Relaxed structures from a DFT study of Al substituting for Si at the Σ5 (210)[001] symmetric tilt grain boundary in fluorite NiSi2

They can include metastable forms and reference structures, such as a clean host or a free molecule. Learned potentials proposed many of the starting structures, and made any amorphous part.

A periodic cell (AlNi84Si167), relaxed in r2SCAN with the first 42 atoms held:
252
Lattice="10.7722 0 0 5.3861 12.0437 0 0 0 25.7388" pbc="T T T"
Si 12.147 4.046 0.102
Si 4.014 4.057 0.12
Ni 2.696 5.966 0.09
Si 9.455 10.068 0.102
Si 12.093 10.079 0.12
Ni 10.775 11.988 0.09
Si 9.263 4.115 0.163
Si 6.57 10.136 0.163
Si 6.797 3.93 0.279
Si 14.876 9.952 0.279
Ni 10.621 0.058 0.409
Ni 7.928 6.08 0.409
Si 1.195 1.73 1.262
Si 4.316 1.717 1.298
Si 9.155 1.817 1.287
Si 12.395 7.739 1.298
Si 6.462 7.84 1.287
Si 9.274 7.751 1.262
Ni 6.696 1.787 1.36
Ni 4.003 7.809 1.36
Ni 10.716 3.628 1.915
Ni 8.023 9.65 1.915
Ni 5.268 3.761 1.99
Ni 13.347 9.783 1.99
Si 3.988 5.501 23.761
Si 6.817 5.533 23.784
Si 9.336 5.643 23.813
Si 12.13 5.596 23.805
Si 12.068 11.523 23.761
Si 9.437 11.618 23.805
Si 14.896 11.555 23.784
Si 6.643 11.665 23.813
Ni 5.478 3.757 24.126
Ni 10.667 3.772 24.136
Ni 7.974 9.794 24.136
Ni 13.557 9.779 24.126
Si 9.615 1.795 24.716
Si 6.922 7.817 24.716
Si 6.573 1.77 24.83
Si 3.88 7.792 24.83
Si 2.765 2.062 25.245
Si 10.844 8.084 25.245
Si 12.137 5.445 2.305
Si 3.982 5.641 2.29
Si 9.444 11.467 2.305
Si 12.061 11.663 2.29
Si 6.718 5.474 2.423
Si 9.37 5.472 2.359
Si 6.677 11.495 2.358
Si 14.797 11.496 2.423
Ni 2.698 1.211 3.013
Ni 10.776 7.232 3.014
Ni 8.149 1.219 3.221
Ni 5.455 7.24 3.221
Si 6.712 2.995 3.597
Si 12.11 3.01 3.647
Si 9.417 9.032 3.647
Si 14.792 9.017 3.597
Si 4.005 3.031 3.69
Si 9.448 3.019 3.735
Si 6.755 9.04 3.734
Si 12.084 9.053 3.69
Ni 2.652 4.869 4.143
Ni 10.732 10.891 4.143
Ni 8.098 4.842 4.198
Ni 5.406 10.864 4.197
Si 1.379 0.59 4.833
Si 4.019 0.61 4.829
Si 9.458 6.611 4.835
Si 12.099 6.631 4.831
Si 6.723 0.583 4.874
Si 9.46 0.579 4.902
Si 4.029 6.604 4.874
Si 6.765 6.601 4.903
Ni 5.372 2.386 5.482
Ni 10.829 2.383 5.501
Ni 8.136 8.404 5.5
Ni 13.45 8.408 5.482
Si 4.02 4.22 5.984
Si 6.735 4.188 5.994
Si 9.447 4.203 6.007
Si 12.143 4.226 5.999
Si 6.754 10.225 6.007
Si 9.449 10.248 5.997
Si 12.1 10.242 5.985
Si 14.816 10.209 5.994
Ni 10.788 5.995 6.64
Ni 8.094 12.018 6.636
Ni 5.379 5.966 6.67
Ni 13.463 11.988 6.669
Si 9.437 1.737 7.247
Si 6.742 7.757 7.247
Si 1.372 1.759 7.269
Si 4.056 1.771 7.286
Si 6.732 1.754 7.271
Si 4.035 7.777 7.273
Si 9.45 7.78 7.268
Si 12.133 7.795 7.286
Ni 2.704 3.603 7.771
Ni 8.099 3.572 7.754
Ni 5.406 9.593 7.755
Ni 10.78 9.627 7.769
Si 9.443 5.363 8.425
Si 12.12 5.38 8.44
Si 6.75 11.386 8.422
Si 9.427 11.405 8.435
Si 4.069 5.349 8.499
Si 6.726 5.324 8.464
Si 14.806 11.345 8.466
Si 12.152 11.367 8.495
Ni 10.775 1.101 9.034
Ni 8.08 7.121 9.03
Ni 5.405 1.12 9.071
Ni 13.475 7.144 9.072
Si 9.447 2.926 9.538
Si 6.755 8.948 9.539
Si 6.77 2.937 9.638
Si 1.332 2.971 9.556
Si 4.041 2.971 9.634
Si 4.076 8.955 9.64
Si 9.406 8.993 9.551
Si 12.11 8.993 9.636
Ni 10.769 4.755 10.236
Ni 8.076 10.784 10.232
Ni 5.422 4.713 10.264
Ni 13.499 10.729 10.263
Si 6.724 0.427 10.928
Si 9.507 0.376 10.945
Si 1.257 0.491 10.912
Si 4.092 0.524 10.88
Si 6.818 6.4 10.943
Si 4.026 6.451 10.925
Si 9.338 6.513 10.914
Si 12.158 6.546 10.885
Ni 2.606 2.261 11.245
Ni 10.669 8.293 11.25
Ni 8.182 2.25 11.266
Ni 5.489 8.27 11.268
Si 9.233 4.224 11.849
Si 6.536 10.249 11.842
Si 9.573 10.284 11.946
Si 12.255 4.237 11.955
Si 5.279 3.976 12.385
Si 13.376 9.966 12.373
Ni 5.386 0.063 12.936
Ni 13.443 6.059 12.908
Si 9.58 1.914 13.035
Si 4.068 1.967 12.986
Si 6.696 1.986 12.965
Si 6.894 7.927 13.03
Si 4.001 7.982 12.974
Si 12.122 7.98 12.994
Si 1.299 2.046 13.134
Si 9.341 8.125 13.136
Ni 8.229 5.955 13.259
Ni 5.523 11.991 13.257
Si 6.878 4.29 14.123
Si 14.954 10.31 14.123
Ni 12.116 4.142 14.209
Si 9.698 4.209 14.161
Si 3.716 4.328 14.18
Si 6.992 10.235 14.152
Ni 9.429 10.294 14.204
Si 11.826 10.342 14.159
Ni 8.126 2.389 14.781
Ni 10.828 8.348 14.845
Ni 5.448 8.419 14.781
Ni 2.817 2.246 14.857
Si 4.096 0.382 15.159
Si 9.474 0.547 15.226
Si 6.713 0.574 15.173
Al 12.184 6.417 15.15
Si 4.047 6.607 15.222
Si 6.797 6.568 15.222
Si 1.351 0.547 15.292
Si 9.454 6.575 15.294
Ni 5.388 4.808 15.884
Ni 13.459 10.826 15.879
Ni 10.68 4.777 16.102
Ni 7.999 10.828 16.092
Si 1.364 3.028 16.458
Si 6.739 3.009 16.518
Si 4.058 9.043 16.524
Si 12.152 8.979 16.539
Si 9.428 9.056 16.477
Si 4.073 2.989 16.557
Si 9.383 2.994 16.611
Si 6.708 9.025 16.608
Ni 5.427 1.148 17.012
Ni 10.745 1.175 17.066
Ni 8.052 7.196 17.07
Ni 13.548 7.197 17.074
Si 4.068 5.411 17.711
Si 6.698 5.428 17.713
Si 12.134 5.444 17.725
Si 12.138 11.423 17.695
Si 14.775 11.449 17.704
Si 9.434 11.459 17.741
Si 9.383 5.434 17.777
Si 6.699 11.47 17.778
Ni 10.786 9.653 18.349
Ni 2.71 3.633 18.351
Ni 8.008 3.63 18.382
Ni 5.338 9.669 18.38
Si 1.34 1.834 18.858
Si 4.061 1.802 18.853
Si 6.7 1.788 18.871
Si 9.399 1.815 18.877
Si 4.03 7.83 18.901
Si 6.71 7.838 18.88
Si 12.143 7.826 18.862
Si 9.422 7.852 18.86
Ni 8.059 0.022 19.509
Ni 2.703 0.058 19.541
Ni 5.375 6.046 19.523
Ni 10.778 6.076 19.537
Si 6.704 4.26 20.148
Si 9.412 4.287 20.116
Si 12.122 4.269 20.135
Si 6.727 10.313 20.121
Si 9.43 10.288 20.143
Si 14.783 10.283 20.141
Si 4.021 4.249 20.16
Si 12.098 10.268 20.159
Ni 5.371 2.416 20.646
Ni 10.749 2.45 20.621
Ni 8.058 8.472 20.626
Ni 13.45 8.445 20.658
Si 6.727 0.639 21.308
Si 1.352 0.7 21.331
Si 9.402 0.66 21.295
Si 4.033 6.664 21.312
Si 6.716 6.681 21.303
Si 9.431 6.719 21.333
Si 4.006 0.674 21.37
Si 12.084 6.696 21.366
Ni 2.676 4.902 21.947
Ni 8.078 4.923 21.905
Ni 5.381 10.948 21.9
Ni 10.756 10.923 21.949
Si 6.745 3.056 22.427
Si 9.401 3.095 22.408
Si 6.705 9.119 22.409
Si 14.825 9.08 22.431
Si 4.04 3.049 22.51
Si 12.077 3.087 22.504
Si 9.387 9.107 22.508
Si 12.119 9.072 22.514
Ni 2.652 1.31 23.136
Ni 8.071 1.268 23.109
Ni 5.378 7.29 23.111
Ni 10.733 7.331 23.136

A periodic cell (AlNi84Si167), relaxed in r2SCAN with the first 42 atoms held:
252
Lattice="10.7722 0 0 5.3861 12.0437 0 0 0 25.7388" pbc="T T T"
Si 12.147 4.046 0.102
Si 4.014 4.057 0.12
Ni 2.696 5.966 0.09
Si 9.455 10.068 0.102
Si 12.093 10.079 0.12
Ni 10.775 11.988 0.09
Si 9.263 4.115 0.163
Si 6.57 10.136 0.163
Si 6.797 3.93 0.279
Si 14.876 9.952 0.279
Ni 10.621 0.058 0.409
Ni 7.928 6.08 0.409
Si 1.195 1.73 1.262
Si 4.316 1.717 1.298
Si 9.155 1.817 1.287
Si 12.395 7.739 1.298
Si 6.462 7.84 1.287
Si 9.274 7.751 1.262
Ni 6.696 1.787 1.36
Ni 4.003 7.809 1.36
Ni 10.716 3.628 1.915
Ni 8.023 9.65 1.915
Ni 5.268 3.761 1.99
Ni 13.347 9.783 1.99
Si 3.988 5.501 23.761
Si 6.817 5.533 23.784
Si 9.336 5.643 23.813
Si 12.13 5.596 23.805
Si 12.068 11.523 23.761
Si 9.437 11.618 23.805
Si 14.896 11.555 23.784
Si 6.643 11.665 23.813
Ni 5.478 3.757 24.126
Ni 10.667 3.772 24.136
Ni 7.974 9.794 24.136
Ni 13.557 9.779 24.126
Si 9.615 1.795 24.716
Si 6.922 7.817 24.716
Si 6.573 1.77 24.83
Si 3.88 7.792 24.83
Si 2.765 2.062 25.245
Si 10.844 8.084 25.245
Si 12.138 5.444 2.305
Si 3.985 5.641 2.291
Si 9.445 11.465 2.307
Si 12.062 11.662 2.291
Si 6.719 5.473 2.425
Si 9.369 5.471 2.359
Si 6.678 11.495 2.355
Si 14.797 11.497 2.419
Ni 2.7 1.208 3.012
Ni 10.776 7.228 3.009
Ni 8.149 1.219 3.221
Ni 5.458 7.24 3.224
Si 6.712 2.994 3.598
Si 12.111 3.005 3.647
Si 9.419 9.03 3.645
Si 14.793 9.015 3.597
Si 4.008 3.026 3.69
Si 9.451 3.016 3.737
Si 6.758 9.04 3.735
Si 12.082 9.049 3.688
Ni 2.656 4.863 4.138
Ni 10.733 10.887 4.145
Ni 8.099 4.84 4.2
Ni 5.408 10.865 4.188
Si 1.385 0.583 4.835
Si 4.021 0.605 4.831
Si 9.463 6.607 4.834
Si 12.102 6.625 4.822
Si 6.721 0.581 4.873
Si 9.461 0.576 4.901
Si 4.03 6.599 4.875
Si 6.768 6.602 4.91
Ni 5.371 2.382 5.483
Ni 10.834 2.376 5.503
Ni 8.144 8.402 5.494
Ni 13.446 8.399 5.476
Si 4.022 4.214 5.984
Si 6.739 4.182 5.996
Si 9.454 4.199 6.007
Si 12.152 4.217 5.996
Si 6.754 10.221 6.007
Si 9.451 10.242 6.007
Si 12.104 10.237 5.985
Si 14.805 10.211 5.976
Ni 10.802 5.987 6.628
Ni 8.1 12.013 6.64
Ni 5.38 5.958 6.667
Ni 13.457 11.991 6.665
Si 9.442 1.726 7.25
Si 6.747 7.757 7.248
Si 1.376 1.747 7.274
Si 4.061 1.765 7.292
Si 6.734 1.754 7.272
Si 4.035 7.771 7.274
Si 9.464 7.777 7.263
Si 12.138 7.789 7.288
Ni 5.376 9.599 7.72
Ni 2.707 3.596 7.772
Ni 8.109 3.562 7.751
Ni 10.792 9.625 7.775
Si 9.471 5.341 8.418
Si 12.125 5.374 8.437
Si 6.758 11.37 8.434
Si 9.437 11.405 8.444
Si 4.073 5.349 8.499
Si 6.735 5.318 8.46
Si 14.806 11.342 8.462
Si 12.156 11.371 8.498
Ni 10.781 1.095 9.039
Ni 8.127 7.08 9.009
Ni 5.414 1.128 9.079
Ni 13.474 7.136 9.08
Si 9.457 2.923 9.54
Si 6.781 2.943 9.637
Si 1.343 2.96 9.56
Si 4.044 2.975 9.638
Si 4.089 8.95 9.641
Al 6.762 8.942 9.567
Si 9.414 8.991 9.561
Si 12.119 8.991 9.639
Ni 10.788 4.744 10.243
Ni 5.425 4.718 10.263
Ni 13.502 10.731 10.266
Ni 8.119 10.826 10.264
Si 6.729 0.425 10.94
Si 9.522 0.369 10.949
Si 1.276 0.502 10.92
Si 4.113 0.538 10.903
Si 4.015 6.441 10.948
Si 6.802 6.448 10.89
Si 9.346 6.508 10.911
Si 12.163 6.539 10.895
Ni 8.189 2.246 11.266
Ni 2.614 2.277 11.263
Ni 5.437 8.249 11.331
Ni 10.688 8.286 11.262
Si 9.238 4.226 11.847
Si 6.542 10.243 11.843
Si 12.272 4.248 11.964
Si 9.598 10.283 11.965
Si 5.31 3.967 12.373
Si 13.39 9.98 12.378
Ni 5.399 0.063 12.982
Si 9.589 1.91 13.033
Si 4.075 1.966 12.995
Si 6.71 1.985 12.97
Ni 13.44 6.062 12.97
Si 6.885 7.917 13.041
Si 3.972 7.987 13.007
Si 12.145 7.986 12.999
Si 1.286 2.083 13.145
Si 9.357 8.116 13.146
Ni 5.533 11.984 13.243
Ni 8.235 5.966 13.255
Si 6.886 4.299 14.125
Si 7 10.218 14.147
Si 14.96 10.317 14.131
Si 9.695 4.204 14.155
Ni 12.149 4.224 14.234
Si 3.76 4.303 14.168
Ni 9.464 10.257 14.23
Si 11.842 10.324 14.172
Ni 8.137 2.399 14.784
Ni 5.436 8.421 14.799
Ni 2.81 2.256 14.858
Ni 10.885 8.28 14.862
Si 4.096 0.38 15.162
Si 9.479 0.549 15.224
Si 6.714 0.581 15.175
Si 12.168 6.399 15.165
Si 4.017 6.597 15.185
Si 6.785 6.574 15.227
Si 1.355 0.542 15.284
Si 9.435 6.567 15.289
Ni 5.38 4.812 15.882
Ni 13.458 10.838 15.886
Ni 10.697 4.802 16.093
Ni 8.003 10.823 16.085
Si 1.364 3.025 16.465
Si 6.739 3.013 16.515
Si 4.043 9.039 16.526
Si 9.441 9.049 16.468
Si 4.07 2.991 16.56
Si 9.399 3.003 16.607
Si 6.705 9.025 16.611
Si 12.149 9.015 16.561
Ni 5.423 1.155 17.014
Ni 13.5 7.176 17.015
Ni 10.75 1.177 17.063
Ni 8.057 7.2 17.067
Si 4.056 5.413 17.701
Si 6.695 5.432 17.706
Si 12.123 5.44 17.745
Si 12.135 11.437 17.701
Si 9.43 11.462 17.74
Si 14.775 11.455 17.707
Si 9.388 5.442 17.774
Si 6.697 11.463 17.771
Ni 2.704 3.638 18.353
Ni 8.017 3.638 18.372
Ni 5.325 9.663 18.378
Ni 10.782 9.661 18.354
Si 1.338 1.834 18.862
Si 4.055 1.804 18.854
Si 6.703 1.797 18.87
Si 9.401 1.818 18.876
Si 4.01 7.82 18.871
Si 6.708 7.841 18.878
Si 12.133 7.826 18.856
Si 9.417 7.857 18.864
Ni 8.059 0.029 19.511
Ni 2.695 0.057 19.538
Ni 5.366 6.05 19.51
Ni 10.773 6.079 19.541
Si 6.702 4.264 20.139
Si 9.41 4.288 20.117
Si 12.118 4.269 20.145
Si 6.718 10.311 20.12
Si 9.426 10.291 20.145
Si 14.781 10.288 20.142
Si 4.019 4.252 20.16
Si 12.098 10.275 20.16
Ni 5.37 2.42 20.642
Ni 10.746 2.452 20.624
Ni 13.449 8.442 20.643
Ni 8.054 8.474 20.626
Si 6.726 0.644 21.309
Si 1.349 0.7 21.333
Si 9.401 0.662 21.298
Si 4.032 6.665 21.309
Si 6.708 6.683 21.298
Si 9.427 6.722 21.335
Si 4.004 0.675 21.367
Si 12.083 6.697 21.369
Ni 2.676 4.903 21.949
Ni 8.072 4.925 21.901
Ni 5.379 10.949 21.903
Ni 10.756 10.925 21.95
Si 6.743 3.057 22.425
Si 9.396 3.098 22.409
Si 6.703 9.12 22.41
Si 14.822 9.079 22.426
Si 4.04 3.05 22.51
Si 12.078 3.086 22.507
Si 9.385 9.108 22.507
Si 12.119 9.072 22.51
Ni 2.653 1.31 23.135
Ni 8.07 1.269 23.111
Ni 5.377 7.29 23.11
Ni 10.733 7.332 23.136

A slab (AlNi84Si167), relaxed in r2SCAN with the first 42 atoms held:
252
Lattice="10.7722 0 0 5.3861 12.0437 0 0 0 38.74" pbc="T T F"
Si 4.012 5.509 17.195
Si 6.872 5.541 17.186
Si 9.374 5.605 17.165
Si 12.158 5.59 17.237
Si 12.091 11.531 17.195
Si 6.681 11.626 17.165
Si 9.465 11.612 17.237
Si 14.951 11.562 17.186
Ni 5.518 3.776 17.561
Ni 10.69 3.77 17.592
Ni 7.997 9.792 17.592
Ni 13.597 9.798 17.561
Si 9.658 1.778 18.172
Si 6.965 7.8 18.172
Si 6.601 1.78 18.279
Si 3.908 7.803 18.279
Si 2.777 2.06 18.673
Si 10.856 8.082 18.673
Si 12.164 4.05 19.293
Si 4.039 4.059 19.288
Ni 2.717 5.968 19.281
Si 9.471 10.072 19.293
Si 12.118 10.081 19.288
Ni 10.796 11.989 19.281
Si 9.286 4.133 19.361
Si 6.593 10.155 19.361
Si 6.804 3.947 19.474
Si 14.883 9.969 19.474
Ni 10.624 0.05 19.753
Ni 7.931 6.073 19.753
Si 1.223 1.742 20.458
Si 4.324 1.721 20.476
Ni 6.716 1.801 20.549
Si 9.167 1.834 20.487
Si 12.403 7.743 20.476
Ni 4.023 7.823 20.549
Si 9.302 7.764 20.458
Si 6.474 7.856 20.487
Ni 10.736 3.636 21.116
Ni 8.043 9.658 21.116
Ni 5.267 3.76 21.173
Ni 13.346 9.782 21.173
Si 9.517 1.738 6.508
Si 6.82 7.759 6.506
Si 1.12 2.018 6.763
Si 9.194 8.044 6.766
Ni 8.137 5.955 7.137
Ni 5.445 11.975 7.137
Si 9.698 4.137 7.478
Si 6.623 4.197 7.548
Si 7.007 10.157 7.478
Si 14.701 10.219 7.548
Si 4.099 4.178 7.63
Si 12.177 10.201 7.631
Ni 12.171 4.11 7.698
Ni 9.483 10.136 7.7
Ni 8.036 2.372 8.143
Ni 5.342 8.393 8.142
Ni 2.886 2.255 8.203
Ni 10.964 8.276 8.203
Si 12.218 6.392 8.55
Si 4.14 0.372 8.551
Si 6.696 0.513 8.59
Si 4.003 6.534 8.589
Si 1.441 0.542 8.798
Si 9.408 0.558 8.765
Si 6.714 6.581 8.765
Si 9.52 6.563 8.798
Ni 5.393 4.841 9.513
Ni 10.762 4.783 9.516
Ni 8.069 10.805 9.516
Ni 13.472 10.863 9.513
Si 1.408 3.007 9.842
Si 9.488 9.029 9.842
Si 6.737 3.008 9.899
Si 9.411 2.985 9.894
Si 4.043 9.03 9.899
Si 6.718 9.007 9.894
Si 4.093 2.993 9.952
Si 12.172 9.014 9.952
Ni 5.422 1.17 10.507
Ni 13.501 7.191 10.507
Ni 10.791 1.211 10.558
Ni 8.098 7.233 10.558
Si 4.044 5.435 11.184
Si 6.76 5.443 11.184
Si 9.427 5.428 11.175
Si 12.16 5.43 11.155
Si 6.735 11.45 11.175
Si 9.467 11.452 11.155
Si 12.123 11.457 11.185
Si 14.839 11.465 11.184
Ni 8.085 3.613 11.747
Ni 5.391 9.635 11.747
Ni 2.722 3.622 11.785
Ni 10.802 9.644 11.785
Si 1.362 1.841 12.322
Si 4.071 1.804 12.291
Si 6.748 1.802 12.296
Si 9.442 1.828 12.323
Si 4.054 7.823 12.296
Si 6.749 7.85 12.322
Si 12.151 7.825 12.291
Si 9.441 7.862 12.322
Ni 2.719 0.044 12.958
Ni 8.092 0.037 12.978
Ni 5.399 6.059 12.978
Ni 10.798 6.065 12.957
Si 6.737 4.25 13.523
Si 9.454 4.261 13.517
Si 6.761 10.283 13.517
Si 14.816 10.271 13.523
Si 4.057 4.248 13.581
Si 12.136 4.257 13.565
Si 9.443 10.278 13.566
Si 12.137 10.27 13.581
Ni 5.409 2.42 14.076
Ni 10.777 2.453 14.103
Ni 13.489 8.441 14.076
Ni 8.084 8.474 14.102
Si 1.378 0.692 14.747
Si 9.43 0.667 14.745
Si 6.736 6.688 14.745
Si 9.457 6.714 14.747
Si 6.756 0.648 14.756
Si 4.039 0.673 14.778
Si 4.063 6.669 14.756
Si 12.119 6.695 14.777
Ni 8.098 4.905 15.271
Ni 5.404 10.926 15.271
Ni 2.702 4.898 15.37
Ni 10.781 10.92 15.37
Si 4.079 3.054 15.94
Si 6.773 3.056 15.856
Si 9.421 3.099 15.859
Si 4.08 9.078 15.856
Si 6.729 9.121 15.859
Si 12.159 9.076 15.94
Si 12.105 3.088 15.955
Si 9.412 9.11 15.955
Ni 2.688 1.306 16.555
Ni 8.096 1.274 16.566
Ni 5.403 7.295 16.566
Ni 10.767 7.327 16.555
Si 12.159 5.448 21.51
Si 3.998 5.646 21.482
Si 9.458 11.474 21.504
Si 12.082 11.671 21.485
Si 9.381 5.47 21.585
Si 6.691 11.495 21.581
Si 6.714 5.462 21.666
Si 14.79 11.487 21.662
Ni 2.711 1.218 22.2
Ni 10.795 7.234 22.195
Ni 8.16 1.233 22.422
Ni 5.463 7.244 22.426
Si 6.719 3.004 22.785
Si 9.435 9.03 22.838
Si 14.802 9.025 22.775
Si 1.351 3.01 22.852
Si 4.017 3.033 22.88
Si 9.467 3.025 22.942
Si 6.766 9.046 22.927
Si 12.091 9.055 22.869
Ni 8.105 4.828 23.445
Ni 2.674 4.864 23.371
Ni 5.412 10.857 23.431
Ni 10.746 10.894 23.356
Si 1.383 0.599 24.02
Si 4.031 0.621 24.01
Si 9.469 6.613 24.015
Si 12.115 6.637 24.006
Si 6.734 0.595 24.067
Si 9.475 0.594 24.104
Si 4.047 6.606 24.083
Si 6.777 6.605 24.111
Ni 5.385 2.391 24.647
Ni 13.465 8.416 24.631
Ni 10.845 2.388 24.714
Ni 8.153 8.406 24.679
Si 4.047 4.21 25.212
Si 6.74 4.175 25.237
Si 12.163 4.218 25.229
Si 6.77 10.214 25.224
Si 9.454 10.245 25.205
Si 12.127 10.238 25.177
Si 14.816 10.203 25.211
Si 9.454 4.192 25.251
Ni 10.803 5.999 25.794
Ni 8.097 12.03 25.799
Ni 5.398 5.969 25.891
Ni 13.473 12.005 25.853
Si 4.067 1.771 26.449
Si 4.04 7.782 26.432
Si 6.767 7.767 26.445
Si 12.144 7.795 26.428
Si 9.444 1.747 26.477
Si 1.381 1.753 26.496
Si 6.735 1.776 26.458
Si 9.473 7.777 26.456
Ni 8.09 3.546 27.025
Ni 2.741 3.575 27.023
Ni 5.408 9.566 26.981
Ni 10.809 9.607 26.969
Si 9.434 5.368 27.592
Si 12.158 5.383 27.586
Si 6.73 11.389 27.59
Si 9.469 11.408 27.57
Si 12.129 11.391 27.637
Si 14.826 11.359 27.647
Si 6.747 5.339 27.708
Si 4.067 5.371 27.718
Ni 10.772 1.095 28.247
Ni 5.405 1.158 28.228
Ni 8.12 7.134 28.194
Ni 13.472 7.178 28.2
Si 1.333 2.932 28.816
Si 4.073 8.939 28.848
Si 6.792 8.928 28.799
Si 9.456 8.94 28.811
Si 12.103 8.959 28.846
Si 4.048 2.944 28.906
Si 9.451 2.937 28.866
Si 6.755 2.974 28.965
Ni 10.797 4.76 29.246
Ni 8.112 10.744 29.216
Ni 13.468 10.734 29.347
Ni 5.386 4.752 29.441
Si 3.982 0.473 29.99
Si 6.816 0.512 30.007
Si 12.103 6.509 29.998
Si 6.814 6.518 30.102
Si 4.081 6.622 30.112
Si 1.274 0.361 30.199
Si 9.478 0.474 30.166
Si 9.344 6.43 30.229
Ni 5.517 8.389 30.529
Ni 2.575 2.224 30.554
Ni 8.18 2.31 30.623
Ni 10.735 8.294 30.579
Si 9.575 4.107 31.197
Si 12.035 4.08 31.18
Si 6.902 10.123 31.17
Si 9.362 10.119 31.186
Si 4.044 3.986 31.286
Si 12.145 10.084 31.317
Al 14.786 10.082 31.264
Ni 10.778 11.924 31.623
Ni 2.661 5.823 31.652
Si 6.493 1.907 32.064
Si 12.298 7.695 32.222
Si 4.121 1.721 32.267
